Relaxed crystal structures

NbVCo2Si2 (Pmn21), relaxed in PBEsol:
{"group": "Pmn2_1", "cell": {"a": 3.574, "b": 6.051, "c": 6.871}, "sites": [["Nb", "2a", 0, 0.7683, 0.68], ["V", "2a", 0, 0.2762, 0.8235], ["Co", "2a", 0, 0.8959, 0.0616], ["Co", "2a", 0, 0.3887, 0.4393], ["Si", "2a", 0, 0.5318, 0.122], ["Si", "2a", 0, 0.0129, 0.3775]]}

Nb6Co8Be8Al7 (Fm-3m), relaxed in PBEsol:
{"group": "Fm-3m", "cell": {"a": 11.095}, "sites": [["Nb", "24e", 0.2088, 0, 0], ["Be", "32f", 0.1743, 0.1743, 0.1743], ["Co", "32f", 0.3763, 0.3763, 0.3763], ["Al", "4b", 0.5, 0.5, 0.5], ["Al", "24d", 0, 0.25, 0.25]]}
